Relaxed structures: Im-3m Na(110) on Pmmn CuTe(001)

12 cells of Na(110) on 12 of CuTe(001), with [1-10] along [010]; the film is strained by +1.8% and +1.0% in the plane and −1.1% along its normal. The learned potential PET-MAD placed the film on the substrate, for up to three pairs of terminations. DFT then relaxed up to 6 Å on each side of the interface, with the rest of the substrate held and the rest of the film rigid, and the same atoms of each slab alone.

The interface (Cu48Na48Te48), relaxed in r2SCAN+rVV10:
144
Lattice="0 11.9533 0 -12.7795 0 0 0 0 35.84" pbc="T T F"
Te -11.184 3.971 7.087
Te -7.989 3.971 7.087
Te -4.795 3.971 7.087
Te -1.6 3.971 7.087
Te -11.184 7.956 7.087
Te -7.989 7.956 7.087
Te -4.795 7.956 7.087
Te -1.6 7.956 7.087
Te -11.184 11.94 7.087
Te -7.989 11.94 7.087
Te -4.795 11.94 7.087
Te -1.6 11.94 7.087
Cu -11.181 1.978 8.75
Cu -7.986 1.978 8.75
Cu -4.791 1.978 8.75
Cu -1.596 1.978 8.75
Cu -11.181 5.963 8.75
Cu -7.986 5.963 8.75
Cu -4.791 5.963 8.75
Cu -1.596 5.963 8.75
Cu -11.181 9.947 8.75
Cu -7.986 9.947 8.75
Cu -4.791 9.947 8.75
Cu -1.596 9.947 8.75
Cu -12.774 3.976 9.268
Cu -9.579 3.976 9.268
Cu -6.384 3.976 9.268
Cu -3.189 3.976 9.268
Cu -12.774 7.96 9.268
Cu -9.579 7.96 9.268
Cu -6.384 7.96 9.268
Cu -3.189 7.96 9.268
Cu -12.774 11.945 9.268
Cu -9.579 11.945 9.268
Cu -6.384 11.945 9.268
Cu -3.189 11.945 9.268
Te -9.587 1.985 10.922
Te -6.393 1.985 10.922
Te -3.198 1.985 10.922
Te -0.003 1.985 10.922
Te -9.587 5.969 10.922
Te -6.393 5.969 10.922
Te -3.198 5.969 10.922
Te -0.003 5.969 10.922
Te -9.587 9.953 10.922
Te -6.393 9.953 10.922
Te -3.198 9.953 10.922
Te -0.003 9.953 10.922
Te -11.185 0.003 14.027
Te -1.603 0.01 14.029
Te -11.18 3.984 14.039
Te -7.989 3.992 14.027
Te -4.797 3.992 14.049
Te -11.185 7.958 14.03
Te -1.601 7.954 14.028
Te -7.986 11.939 14.032
Te -4.793 11.95 14.036
Te -1.601 3.98 14.055
Te -7.986 7.969 14.052
Te -4.794 7.959 14.052
Cu -11.165 1.989 15.65
Cu -7.976 1.989 15.627
Cu -4.836 1.991 15.645
Cu -11.206 9.959 15.631
Cu -4.75 9.959 15.649
Cu -1.604 9.959 15.623
Cu -1.588 1.99 15.666
Cu -11.174 5.974 15.657
Cu -8.002 5.976 15.662
Cu -4.804 5.974 15.672
Cu -1.585 5.973 15.661
Cu -8.004 9.959 15.666
Cu -9.588 0.005 16.14
Cu -6.394 0 16.145
Cu -3.19 -0.001 16.145
Cu -9.573 3.978 16.147
Cu -0.005 7.969 16.141
Cu -0.003 11.943 16.14
Cu -12.763 3.986 16.157
Cu -6.417 3.986 16.152
Cu -3.203 3.985 16.156
Cu -9.602 7.963 16.152
Cu -6.393 7.963 16.16
Cu -3.177 7.964 16.151
Te -12.76 1.98 17.872
Te -9.547 1.995 17.903
Te -6.41 1.999 17.908
Te -3.238 1.985 17.87
Te -9.585 5.964 17.908
Te -6.391 5.962 17.906
Te -3.199 5.984 17.897
Te -0.003 5.988 17.897
Te -9.625 9.965 17.867
Te -6.358 9.967 17.861
Te -3.163 9.956 17.904
Te -0.032 9.952 17.902
Na -1.597 3.942 19.606
Na -7.986 8.027 19.617
Na -11.18 0.005 19.705
Na -1.602 0.08 19.716
Na -11.216 3.964 19.724
Na -4.763 3.986 19.738
Na -11.156 7.975 19.744
Na -4.819 7.984 19.7
Na -7.989 11.867 19.691
Na -4.797 11.942 19.699
Na -7.994 4.014 19.828
Na -1.603 7.917 19.807
Na -12.361 1.496 22.841
Na -3.774 1.483 22.844
Na -10.165 10.303 22.828
Na -5.983 10.32 22.812
Na -1.696 10.309 22.85
Na -8.112 1.488 22.858
Na -5.97 4.426 23.037
Na -1.695 4.445 23.006
Na -10.178 4.468 23.036
Na -12.369 7.316 23.012
Na -8.065 7.314 22.985
Na -3.8 7.307 22.997
Na -10.209 1.418 25.966
Na -5.949 1.418 25.966
Na -1.689 1.418 25.966
Na -12.339 4.406 25.966
Na -8.079 4.406 25.966
Na -3.819 4.406 25.966
Na -10.209 7.394 25.966
Na -5.949 7.394 25.966
Na -1.689 7.394 25.966
Na -12.339 10.383 25.966
Na -8.079 10.383 25.966
Na -3.819 10.383 25.966
Na -12.338 1.422 28.889
Na -8.079 1.422 28.889
Na -3.819 1.422 28.889
Na -10.208 4.41 28.889
Na -5.949 4.41 28.889
Na -1.689 4.41 28.889
Na -12.338 7.398 28.889
Na -8.079 7.398 28.889
Na -3.819 7.398 28.889
Na -10.208 10.387 28.889
Na -5.949 10.387 28.889
Na -1.689 10.387 28.889

The strained slab of Im-3m Na(110) alone (Na48), relaxed in r2SCAN+rVV10:
48
Lattice="0 11.9533 0 -12.7795 0 0 0 0 22.4" pbc="T T F"
Na -1.682 1.427 6.848
Na -12.326 4.405 6.837
Na -3.817 4.401 6.847
Na -1.678 7.399 6.845
Na -8.079 10.38 6.835
Na -3.815 10.386 6.842
Na -10.206 1.413 6.88
Na -5.952 1.411 6.852
Na -8.073 4.405 6.856
Na -10.212 7.397 6.875
Na -5.946 7.395 6.85
Na -12.345 10.387 6.864
Na -12.339 1.401 9.73
Na -8.075 1.418 9.731
Na -3.819 1.409 9.726
Na -10.215 4.396 9.725
Na -5.941 4.397 9.717
Na -1.68 4.398 9.719
Na -12.343 7.393 9.737
Na -8.076 7.372 9.728
Na -3.823 7.393 9.724
Na -10.196 10.378 9.724
Na -5.964 10.381 9.711
Na -1.694 10.38 9.722
Na -10.207 1.423 12.642
Na -5.947 1.423 12.642
Na -1.687 1.423 12.642
Na -12.337 4.412 12.642
Na -8.077 4.412 12.642
Na -3.817 4.412 12.642
Na -10.207 7.4 12.642
Na -5.947 7.4 12.642
Na -1.687 7.4 12.642
Na -12.337 10.388 12.642
Na -8.077 10.388 12.642
Na -3.817 10.388 12.642
Na -12.336 1.427 15.565
Na -8.077 1.427 15.565
Na -3.817 1.427 15.565
Na -10.206 4.415 15.565
Na -5.947 4.415 15.565
Na -1.687 4.415 15.565
Na -12.336 7.404 15.565
Na -8.077 7.404 15.565
Na -3.817 7.404 15.565
Na -10.206 10.392 15.565
Na -5.947 10.392 15.565
Na -1.687 10.392 15.565
